Relaxed structures from a DFT study of SiH3OC(CF3)(CHC(CF3)(O)) adsorbed on Ir(111)

They can include metastable forms and reference structures, such as a clean host or a free molecule. Learned potentials proposed many of the starting structures, and made any amorphous part.

A slab (C5F6H4Ir150O2Si), relaxed in rev-vdW-DF2 with the first 100 atoms held:
168
Lattice="13.643 0 0 -6.8215 11.8152 0 0 0 35" pbc="T T F"
Ir 1.364 0.788 6
Ir 4.093 0.788 6
Ir 6.821 0.788 6
Ir 9.55 0.788 6
Ir 12.279 0.788 6
Ir 0 3.151 6
Ir 2.729 3.151 6
Ir 5.457 3.151 6
Ir 8.186 3.151 6
Ir 10.914 3.151 6
Ir -1.364 5.514 6
Ir 1.364 5.514 6
Ir 4.093 5.514 6
Ir 6.822 5.514 6
Ir 9.55 5.514 6
Ir -2.729 7.877 6
Ir 0 7.877 6
Ir 2.729 7.877 6
Ir 5.457 7.877 6
Ir 8.186 7.877 6
Ir -4.093 10.24 6
Ir -1.364 10.24 6
Ir 1.364 10.24 6
Ir 4.093 10.24 6
Ir 6.822 10.24 6
Ir 0 0 8.228
Ir 2.729 0 8.228
Ir 5.457 0 8.228
Ir 8.186 0 8.228
Ir 10.914 0 8.228
Ir -1.364 2.363 8.228
Ir 1.364 2.363 8.228
Ir 4.093 2.363 8.228
Ir 6.822 2.363 8.228
Ir 9.55 2.363 8.228
Ir -2.729 4.726 8.228
Ir 0 4.726 8.228
Ir 2.729 4.726 8.228
Ir 5.457 4.726 8.228
Ir 8.186 4.726 8.228
Ir -4.093 7.089 8.228
Ir -1.364 7.089 8.228
Ir 1.364 7.089 8.228
Ir 4.093 7.089 8.228
Ir 6.821 7.089 8.228
Ir -5.457 9.452 8.228
Ir -2.729 9.452 8.228
Ir 0 9.452 8.228
Ir 2.729 9.452 8.228
Ir 5.457 9.452 8.228
Ir 0 1.575 10.456
Ir 2.729 1.575 10.456
Ir 5.457 1.575 10.456
Ir 8.186 1.575 10.456
Ir 10.914 1.575 10.456
Ir -1.364 3.938 10.456
Ir 1.364 3.938 10.456
Ir 4.093 3.938 10.456
Ir 6.822 3.938 10.456
Ir 9.55 3.938 10.456
Ir -2.729 6.301 10.456
Ir 0 6.301 10.456
Ir 2.729 6.301 10.456
Ir 5.457 6.301 10.456
Ir 8.186 6.301 10.456
Ir -4.093 8.665 10.456
Ir -1.364 8.665 10.456
Ir 1.364 8.665 10.456
Ir 4.093 8.665 10.456
Ir 6.821 8.665 10.456
Ir -5.457 11.027 10.456
Ir -2.729 11.027 10.456
Ir 0 11.027 10.456
Ir 2.729 11.027 10.456
Ir 5.457 11.027 10.456
Ir 1.364 0.788 12.684
Ir 4.093 0.788 12.684
Ir 6.821 0.788 12.684
Ir 9.55 0.788 12.684
Ir 12.279 0.788 12.684
Ir 0 3.151 12.684
Ir 2.729 3.151 12.684
Ir 5.457 3.151 12.684
Ir 8.186 3.151 12.684
Ir 10.914 3.151 12.684
Ir -1.364 5.514 12.684
Ir 1.364 5.514 12.684
Ir 4.093 5.514 12.684
Ir 6.822 5.514 12.684
Ir 9.55 5.514 12.684
Ir -2.729 7.877 12.684
Ir 0 7.877 12.684
Ir 2.729 7.877 12.684
Ir 5.457 7.877 12.684
Ir 8.186 7.877 12.684
Ir -4.093 10.24 12.684
Ir -1.364 10.24 12.684
Ir 1.364 10.24 12.684
Ir 4.093 10.24 12.684
Ir 6.822 10.24 12.684
Ir 0.003 0 14.897
Ir 2.736 0 14.902
Ir -1.362 2.361 14.898
Ir 1.369 2.362 14.902
Ir 4.097 2.356 14.904
Ir 6.822 2.353 14.902
Ir 9.551 2.359 14.901
Ir -2.726 4.724 14.897
Ir 0.005 4.727 14.903
Ir 2.728 4.733 14.91
Ir 5.459 4.723 14.897
Ir 8.187 4.723 14.902
Ir -4.09 7.087 14.897
Ir -1.355 7.092 14.904
Ir 1.366 7.094 14.912
Ir 4.087 7.09 14.901
Ir 6.822 7.087 14.901
Ir -5.454 9.451 14.895
Ir -2.717 9.453 14.905
Ir 0.011 9.455 14.929
Ir 2.719 9.451 14.908
Ir 5.454 9.451 14.904
Ir -1.356 11.812 14.914
Ir 1.361 11.806 14.906
Ir 4.09 11.813 14.907
Ir 0.002 1.576 17.085
Ir 2.719 1.574 17.083
Ir 5.446 1.605 17.118
Ir 8.215 1.599 17.079
Ir 10.923 1.582 17.086
Ir -1.365 3.933 17.086
Ir 1.36 3.928 17.084
Ir 4.098 3.938 17.081
Ir 6.824 3.943 17.084
Ir 9.551 3.941 17.085
Ir -2.736 6.295 17.085
Ir -0.03 6.271 17.083
Ir 2.742 6.281 17.119
Ir 5.465 6.299 17.082
Ir 8.185 6.298 17.084
Ir -1.404 8.633 17.085
Ir -4.1 8.661 17.086
Ir 4.133 8.671 17.072
Ir 6.827 8.662 17.081
Ir -5.459 11.027 17.084
Ir -2.77 11.011 17.081
Ir 2.76 11.048 17.096
Ir 5.468 11.03 17.083
Ir 1.363 8.668 17.24
Ir 0.007 11.014 17.23
H 5.935 0.282 18.286
H 1.972 7.47 18.342
Si 0.653 9.886 19.271
H -0.339 9.129 20.075
O 2.152 9.476 20.199
F 4.658 8.56 20.308
O 0.542 11.439 20.262
C 3.083 10.345 20.424
C 8.388 0.369 20.49
F 6.953 2.271 20.455
C 2.886 11.725 20.454
H 10.54 0.585 20.632
F 5.444 10.583 20.604
F 9.093 2.628 20.752
C 4.419 9.75 20.88
C 8.073 1.779 21.002
F 4.383 9.567 22.224
F 7.896 1.729 22.347

A slab (C5F6H4Ir150O2Si), relaxed in rev-vdW-DF2 with the first 100 atoms held:
168
Lattice="13.643 0 0 -6.8215 11.8152 0 0 0 35" pbc="T T F"
Ir 1.364 0.788 6
Ir 4.093 0.788 6
Ir 6.821 0.788 6
Ir 9.55 0.788 6
Ir 12.279 0.788 6
Ir 0 3.151 6
Ir 2.729 3.151 6
Ir 5.457 3.151 6
Ir 8.186 3.151 6
Ir 10.914 3.151 6
Ir -1.364 5.514 6
Ir 1.364 5.514 6
Ir 4.093 5.514 6
Ir 6.822 5.514 6
Ir 9.55 5.514 6
Ir -2.729 7.877 6
Ir 0 7.877 6
Ir 2.729 7.877 6
Ir 5.457 7.877 6
Ir 8.186 7.877 6
Ir -4.093 10.24 6
Ir -1.364 10.24 6
Ir 1.364 10.24 6
Ir 4.093 10.24 6
Ir 6.822 10.24 6
Ir 0 0 8.228
Ir 2.729 0 8.228
Ir 5.457 0 8.228
Ir 8.186 0 8.228
Ir 10.914 0 8.228
Ir -1.364 2.363 8.228
Ir 1.364 2.363 8.228
Ir 4.093 2.363 8.228
Ir 6.822 2.363 8.228
Ir 9.55 2.363 8.228
Ir -2.729 4.726 8.228
Ir 0 4.726 8.228
Ir 2.729 4.726 8.228
Ir 5.457 4.726 8.228
Ir 8.186 4.726 8.228
Ir -4.093 7.089 8.228
Ir -1.364 7.089 8.228
Ir 1.364 7.089 8.228
Ir 4.093 7.089 8.228
Ir 6.821 7.089 8.228
Ir -5.457 9.452 8.228
Ir -2.729 9.452 8.228
Ir 0 9.452 8.228
Ir 2.729 9.452 8.228
Ir 5.457 9.452 8.228
Ir 0 1.575 10.456
Ir 2.729 1.575 10.456
Ir 5.457 1.575 10.456
Ir 8.186 1.575 10.456
Ir 10.914 1.575 10.456
Ir -1.364 3.938 10.456
Ir 1.364 3.938 10.456
Ir 4.093 3.938 10.456
Ir 6.822 3.938 10.456
Ir 9.55 3.938 10.456
Ir -2.729 6.301 10.456
Ir 0 6.301 10.456
Ir 2.729 6.301 10.456
Ir 5.457 6.301 10.456
Ir 8.186 6.301 10.456
Ir -4.093 8.665 10.456
Ir -1.364 8.665 10.456
Ir 1.364 8.665 10.456
Ir 4.093 8.665 10.456
Ir 6.821 8.665 10.456
Ir -5.457 11.027 10.456
Ir -2.729 11.027 10.456
Ir 0 11.027 10.456
Ir 2.729 11.027 10.456
Ir 5.457 11.027 10.456
Ir 1.364 0.788 12.684
Ir 4.093 0.788 12.684
Ir 6.821 0.788 12.684
Ir 9.55 0.788 12.684
Ir 12.279 0.788 12.684
Ir 0 3.151 12.684
Ir 2.729 3.151 12.684
Ir 5.457 3.151 12.684
Ir 8.186 3.151 12.684
Ir 10.914 3.151 12.684
Ir -1.364 5.514 12.684
Ir 1.364 5.514 12.684
Ir 4.093 5.514 12.684
Ir 6.822 5.514 12.684
Ir 9.55 5.514 12.684
Ir -2.729 7.877 12.684
Ir 0 7.877 12.684
Ir 2.729 7.877 12.684
Ir 5.457 7.877 12.684
Ir 8.186 7.877 12.684
Ir -4.093 10.24 12.684
Ir -1.364 10.24 12.684
Ir 1.364 10.24 12.684
Ir 4.093 10.24 12.684
Ir 6.822 10.24 12.684
Ir 0 0.002 14.899
Ir -1.361 2.369 14.907
Ir 1.362 2.367 14.904
Ir 4.09 2.363 14.898
Ir 6.821 2.362 14.893
Ir 9.556 2.363 14.89
Ir -2.716 4.726 14.91
Ir -0.006 4.709 14.907
Ir 2.717 4.729 14.912
Ir 5.452 4.724 14.899
Ir 8.194 4.725 14.901
Ir -4.074 7.083 14.905
Ir -1.352 7.103 14.929
Ir 1.352 7.1 14.924
Ir 4.082 7.086 14.902
Ir 6.827 7.088 14.895
Ir -5.45 9.449 14.9
Ir -2.702 9.435 14.933
Ir 0.002 9.434 14.92
Ir 2.716 9.44 14.914
Ir 5.452 9.45 14.899
Ir -4.092 11.814 14.901
Ir -1.367 11.806 14.896
Ir 1.361 11.809 14.897
Ir 4.091 11.813 14.904
Ir -0.01 1.548 17.082
Ir 2.729 1.532 17.107
Ir 5.466 1.578 17.08
Ir 8.189 1.584 17.076
Ir 10.9 1.559 17.079
Ir 1.351 3.934 17.105
Ir 6.82 3.938 17.077
Ir 9.534 3.937 17.078
Ir 4.132 3.954 17.106
Ir -2.755 6.301 17.08
Ir 0.006 6.254 17.112
Ir 2.748 6.313 17.084
Ir 5.464 6.302 17.08
Ir 8.179 6.3 17.082
Ir -4.116 8.653 17.076
Ir 4.102 8.66 17.08
Ir 6.82 8.662 17.082
Ir -5.467 11.022 17.079
Ir -2.734 11.045 17.073
Ir 2.737 11.038 17.068
Ir 5.461 11.021 17.082
Ir -0.002 11.071 17.059
Ir -1.382 3.906 17.165
Ir 1.394 8.68 17.217
Ir -1.397 8.704 17.39
H 2.717 3.133 18.135
H -1.46 3.782 18.759
C 1.036 8.646 19.341
C -0.37 9.178 19.289
Si -0.015 6.253 19.436
H -0.47 10.244 19.525
C -1.538 8.364 19.551
O -1.44 7.054 19.938
O 1.162 7.367 19.899
F 1.927 10.836 19.875
F -3.872 8.429 20.1
F -2.798 10.339 20.086
F 3.223 9.103 20.209
C 1.944 9.52 20.23
H 0.133 5.095 20.342
C -2.678 9.013 20.343
F 1.515 9.47 21.514
F -2.427 8.887 21.666

A slab (C5F6H4Ir150O2Si), relaxed in rev-vdW-DF2 with the first 100 atoms held:
168
Lattice="13.643 0 0 -6.8215 11.8152 0 0 0 35" pbc="T T F"
Ir 1.364 0.788 6
Ir 4.093 0.788 6
Ir 6.821 0.788 6
Ir 9.55 0.788 6
Ir 12.279 0.788 6
Ir 0 3.151 6
Ir 2.729 3.151 6
Ir 5.457 3.151 6
Ir 8.186 3.151 6
Ir 10.914 3.151 6
Ir -1.364 5.514 6
Ir 1.364 5.514 6
Ir 4.093 5.514 6
Ir 6.822 5.514 6
Ir 9.55 5.514 6
Ir -2.729 7.877 6
Ir 0 7.877 6
Ir 2.729 7.877 6
Ir 5.457 7.877 6
Ir 8.186 7.877 6
Ir -4.093 10.24 6
Ir -1.364 10.24 6
Ir 1.364 10.24 6
Ir 4.093 10.24 6
Ir 6.822 10.24 6
Ir 0 0 8.228
Ir 2.729 0 8.228
Ir 5.457 0 8.228
Ir 8.186 0 8.228
Ir 10.914 0 8.228
Ir -1.364 2.363 8.228
Ir 1.364 2.363 8.228
Ir 4.093 2.363 8.228
Ir 6.822 2.363 8.228
Ir 9.55 2.363 8.228
Ir -2.729 4.726 8.228
Ir 0 4.726 8.228
Ir 2.729 4.726 8.228
Ir 5.457 4.726 8.228
Ir 8.186 4.726 8.228
Ir -4.093 7.089 8.228
Ir -1.364 7.089 8.228
Ir 1.364 7.089 8.228
Ir 4.093 7.089 8.228
Ir 6.821 7.089 8.228
Ir -5.457 9.452 8.228
Ir -2.729 9.452 8.228
Ir 0 9.452 8.228
Ir 2.729 9.452 8.228
Ir 5.457 9.452 8.228
Ir 0 1.575 10.456
Ir 2.729 1.575 10.456
Ir 5.457 1.575 10.456
Ir 8.186 1.575 10.456
Ir 10.914 1.575 10.456
Ir -1.364 3.938 10.456
Ir 1.364 3.938 10.456
Ir 4.093 3.938 10.456
Ir 6.822 3.938 10.456
Ir 9.55 3.938 10.456
Ir -2.729 6.301 10.456
Ir 0 6.301 10.456
Ir 2.729 6.301 10.456
Ir 5.457 6.301 10.456
Ir 8.186 6.301 10.456
Ir -4.093 8.665 10.456
Ir -1.364 8.665 10.456
Ir 1.364 8.665 10.456
Ir 4.093 8.665 10.456
Ir 6.821 8.665 10.456
Ir -5.457 11.027 10.456
Ir -2.729 11.027 10.456
Ir 0 11.027 10.456
Ir 2.729 11.027 10.456
Ir 5.457 11.027 10.456
Ir 1.364 0.788 12.684
Ir 4.093 0.788 12.684
Ir 6.821 0.788 12.684
Ir 9.55 0.788 12.684
Ir 12.279 0.788 12.684
Ir 0 3.151 12.684
Ir 2.729 3.151 12.684
Ir 5.457 3.151 12.684
Ir 8.186 3.151 12.684
Ir 10.914 3.151 12.684
Ir -1.364 5.514 12.684
Ir 1.364 5.514 12.684
Ir 4.093 5.514 12.684
Ir 6.822 5.514 12.684
Ir 9.55 5.514 12.684
Ir -2.729 7.877 12.684
Ir 0 7.877 12.684
Ir 2.729 7.877 12.684
Ir 5.457 7.877 12.684
Ir 8.186 7.877 12.684
Ir -4.093 10.24 12.684
Ir -1.364 10.24 12.684
Ir 1.364 10.24 12.684
Ir 4.093 10.24 12.684
Ir 6.822 10.24 12.684
Ir -1.362 2.361 14.904
Ir 1.367 2.361 14.904
Ir 4.096 2.361 14.905
Ir 6.824 2.361 14.905
Ir 9.553 2.361 14.905
Ir -2.726 4.725 14.904
Ir 0.002 4.725 14.904
Ir 2.732 4.725 14.904
Ir 5.46 4.725 14.904
Ir 8.188 4.725 14.904
Ir -4.091 7.088 14.904
Ir -1.362 7.088 14.904
Ir 1.367 7.088 14.904
Ir 4.096 7.088 14.903
Ir 6.824 7.088 14.905
Ir -5.455 9.451 14.905
Ir -2.726 9.451 14.904
Ir 0.003 9.451 14.905
Ir 2.732 9.451 14.904
Ir 5.46 9.451 14.904
Ir -6.819 11.813 14.904
Ir -4.09 11.813 14.904
Ir -1.362 11.814 14.905
Ir 1.367 11.814 14.905
Ir 4.096 11.814 14.904
Ir 0.001 1.575 17.089
Ir 2.73 1.575 17.089
Ir 5.458 1.575 17.089
Ir 8.187 1.575 17.089
Ir 10.916 1.575 17.089
Ir -1.365 3.937 17.087
Ir 1.367 3.937 17.086
Ir 4.094 3.938 17.089
Ir 6.823 3.938 17.089
Ir 9.551 3.938 17.089
Ir -2.727 6.301 17.089
Ir 0.001 6.302 17.086
Ir 2.73 6.301 17.088
Ir 5.458 6.301 17.089
Ir 8.187 6.301 17.089
Ir -4.091 8.664 17.089
Ir -1.363 8.664 17.089
Ir 1.366 8.664 17.089
Ir 4.094 8.664 17.089
Ir 6.823 8.664 17.089
Ir -5.456 11.027 17.089
Ir -2.727 11.027 17.089
Ir 0.001 11.027 17.089
Ir 2.73 11.027 17.089
Ir 5.459 11.027 17.089
F 1.144 4.144 20.408
F 0.115 6.074 20.462
F -1.032 4.217 20.607
C 0.12 4.819 20.974
H 2.047 3.804 22.523
C 0.235 4.875 22.498
O -0.789 5.519 23.017
C 1.283 4.282 23.131
H -1.8 7.646 23.713
Si -0.958 6.592 24.342
F 2.592 2.118 24.587
C 1.369 4.177 24.571
F 3.746 3.977 24.688
H 0.361 7.168 24.699
C 2.597 3.377 25.096
O 0.565 4.63 25.376
H -1.704 5.957 25.447
F 2.61 3.298 26.428

A slab (C5F6H4Ir150O2Si), relaxed in rev-vdW-DF2 with the first 100 atoms held:
168
Lattice="13.643 0 0 -6.8215 11.8152 0 0 0 35" pbc="T T F"
Ir 1.364 0.788 6
Ir 4.093 0.788 6
Ir 6.821 0.788 6
Ir 9.55 0.788 6
Ir 12.279 0.788 6
Ir 0 3.151 6
Ir 2.729 3.151 6
Ir 5.457 3.151 6
Ir 8.186 3.151 6
Ir 10.914 3.151 6
Ir -1.364 5.514 6
Ir 1.364 5.514 6
Ir 4.093 5.514 6
Ir 6.822 5.514 6
Ir 9.55 5.514 6
Ir -2.729 7.877 6
Ir 0 7.877 6
Ir 2.729 7.877 6
Ir 5.457 7.877 6
Ir 8.186 7.877 6
Ir -4.093 10.24 6
Ir -1.364 10.24 6
Ir 1.364 10.24 6
Ir 4.093 10.24 6
Ir 6.822 10.24 6
Ir 0 0 8.228
Ir 2.729 0 8.228
Ir 5.457 0 8.228
Ir 8.186 0 8.228
Ir 10.914 0 8.228
Ir -1.364 2.363 8.228
Ir 1.364 2.363 8.228
Ir 4.093 2.363 8.228
Ir 6.822 2.363 8.228
Ir 9.55 2.363 8.228
Ir -2.729 4.726 8.228
Ir 0 4.726 8.228
Ir 2.729 4.726 8.228
Ir 5.457 4.726 8.228
Ir 8.186 4.726 8.228
Ir -4.093 7.089 8.228
Ir -1.364 7.089 8.228
Ir 1.364 7.089 8.228
Ir 4.093 7.089 8.228
Ir 6.821 7.089 8.228
Ir -5.457 9.452 8.228
Ir -2.729 9.452 8.228
Ir 0 9.452 8.228
Ir 2.729 9.452 8.228
Ir 5.457 9.452 8.228
Ir 0 1.575 10.456
Ir 2.729 1.575 10.456
Ir 5.457 1.575 10.456
Ir 8.186 1.575 10.456
Ir 10.914 1.575 10.456
Ir -1.364 3.938 10.456
Ir 1.364 3.938 10.456
Ir 4.093 3.938 10.456
Ir 6.822 3.938 10.456
Ir 9.55 3.938 10.456
Ir -2.729 6.301 10.456
Ir 0 6.301 10.456
Ir 2.729 6.301 10.456
Ir 5.457 6.301 10.456
Ir 8.186 6.301 10.456
Ir -4.093 8.665 10.456
Ir -1.364 8.665 10.456
Ir 1.364 8.665 10.456
Ir 4.093 8.665 10.456
Ir 6.821 8.665 10.456
Ir -5.457 11.027 10.456
Ir -2.729 11.027 10.456
Ir 0 11.027 10.456
Ir 2.729 11.027 10.456
Ir 5.457 11.027 10.456
Ir 1.364 0.788 12.684
Ir 4.093 0.788 12.684
Ir 6.821 0.788 12.684
Ir 9.55 0.788 12.684
Ir 12.279 0.788 12.684
Ir 0 3.151 12.684
Ir 2.729 3.151 12.684
Ir 5.457 3.151 12.684
Ir 8.186 3.151 12.684
Ir 10.914 3.151 12.684
Ir -1.364 5.514 12.684
Ir 1.364 5.514 12.684
Ir 4.093 5.514 12.684
Ir 6.822 5.514 12.684
Ir 9.55 5.514 12.684
Ir -2.729 7.877 12.684
Ir 0 7.877 12.684
Ir 2.729 7.877 12.684
Ir 5.457 7.877 12.684
Ir 8.186 7.877 12.684
Ir -4.093 10.24 12.684
Ir -1.364 10.24 12.684
Ir 1.364 10.24 12.684
Ir 4.093 10.24 12.684
Ir 6.822 10.24 12.684
Ir 2.734 -0.001 14.895
Ir 8.198 0.015 14.929
Ir 10.902 0.011 14.924
Ir 6.848 2.346 14.933
Ir 9.553 2.345 14.92
Ir 1.359 2.361 14.899
Ir 4.101 2.36 14.9
Ir 12.267 2.352 14.914
Ir -0.001 4.724 14.904
Ir 2.729 4.728 14.899
Ir 5.458 4.725 14.901
Ir 8.184 4.718 14.896
Ir 10.911 4.72 14.897
Ir -4.093 7.089 14.893
Ir -1.358 7.09 14.89
Ir 1.368 7.095 14.907
Ir 4.09 7.094 14.904
Ir 6.819 7.089 14.898
Ir 2.723 9.436 14.907
Ir -2.721 9.452 14.901
Ir 0.012 9.453 14.91
Ir 5.445 9.455 14.912
Ir 8.18 9.45 14.899
Ir -1.345 11.81 14.905
Ir 6.81 11.813 14.902
Ir 0.009 1.572 17.08
Ir 2.727 1.574 17.082
Ir 5.434 1.565 17.076
Ir -1.356 3.95 17.068
Ir 1.368 3.932 17.082
Ir 4.083 3.934 17.079
Ir 6.816 3.957 17.073
Ir 9.548 3.983 17.059
Ir -2.725 6.311 17.076
Ir -0.015 6.286 17.079
Ir 2.719 6.275 17.082
Ir 5.457 6.259 17.107
Ir 8.194 6.305 17.08
Ir -4.094 8.664 17.077
Ir -1.381 8.663 17.078
Ir 4.08 8.661 17.105
Ir 6.861 8.681 17.106
Ir -5.45 11.029 17.08
Ir -2.736 11.027 17.082
Ir -0.026 11.028 17.08
Ir 2.735 10.981 17.112
Ir 5.477 11.04 17.084
Ir 10.944 1.591 17.217
Ir 1.347 8.632 17.165
Ir 8.153 1.616 17.39
H 5.445 7.86 18.135
H 1.269 8.508 18.759
C 10.586 1.56 19.341
C 9.18 2.093 19.289
Si 2.713 10.982 19.437
H 9.081 3.159 19.525
C 8.012 1.278 19.55
O 10.711 0.281 19.899
F -2.164 3.75 19.871
O 1.288 11.784 19.939
F 5.676 1.344 20.093
F 6.751 3.254 20.081
F -0.871 2.016 20.21
C 11.494 2.435 20.229
C 6.87 1.928 20.34
H 2.86 9.824 20.343
F 11.063 2.388 21.513
F 7.116 1.803 21.662
